Relaxed structures: Fm-3m CaF2(110) on I4/mmm BaO2(001)

2 cells of CaF2(110) on 3 of BaO2(001), with [1-10] along [100]; the film is strained by +4.8% and −1.2% in the plane and −0.9% along its normal. The learned potential PET-MAD placed the film on the substrate, for up to three pairs of terminations. DFT then relaxed up to 6 Å on each side of the interface, with the rest of the substrate held and the rest of the film rigid, and the same atoms of each slab alone.

The strained slab of Fm-3m CaF2(110) alone (20 Ca and 40 F atoms), relaxed in r2SCAN+rVV10:
60
Lattice="3.7904 0 0 0 11.3711 0 0 0 30.24" pbc="T T F"
F 0.003 0.378 6.569
F 0.003 3.413 6.568
F 0.003 6.064 6.57
F 0.003 9.098 6.569
Ca 1.899 4.739 6.755
Ca 1.898 10.423 6.755
Ca 0.003 1.896 8.38
Ca 0.003 7.581 8.383
F 1.898 0.485 8.499
F 1.898 3.307 8.498
F 1.898 6.17 8.499
F 1.898 8.993 8.499
F 0.002 0.475 10.365
F 0.002 3.318 10.366
Ca 1.897 4.738 10.405
F 0.002 6.161 10.366
F 0.002 9.003 10.366
Ca 1.897 10.424 10.405
F 1.897 0.474 12.27
Ca 0.002 1.896 12.27
F 1.897 3.317 12.27
F 1.897 6.16 12.27
Ca 0.002 7.581 12.27
F 1.897 9.003 12.27
F 0.002 0.474 14.171
F 0.002 3.317 14.171
Ca 1.897 4.739 14.171
F 0.002 6.16 14.171
F 0.002 9.003 14.171
Ca 1.897 10.424 14.171
F 1.897 0.474 16.072
Ca 0.002 1.896 16.072
F 1.897 3.317 16.072
F 1.897 6.16 16.072
Ca 0.002 7.581 16.072
F 1.897 9.003 16.072
F 0.002 0.474 17.972
F 0.002 3.317 17.972
Ca 1.897 4.739 17.972
F 0.002 6.16 17.972
F 0.002 9.003 17.972
Ca 1.897 10.424 17.972
Ca 0.001 1.895 19.842
Ca 0.001 7.581 19.842
F 1.897 0.473 19.881
F 1.897 3.318 19.88
F 1.897 6.159 19.881
F 1.897 9.003 19.88
F 0.004 0.465 21.748
F 0.005 3.327 21.746
F 0.004 6.15 21.748
F 0.005 9.013 21.746
Ca 1.898 4.738 21.87
Ca 1.898 10.424 21.87
Ca 0.004 1.896 23.488
Ca 0.004 7.581 23.488
F 1.899 0.575 23.697
F 1.9 3.218 23.69
F 1.899 6.261 23.697
F 1.9 8.903 23.69
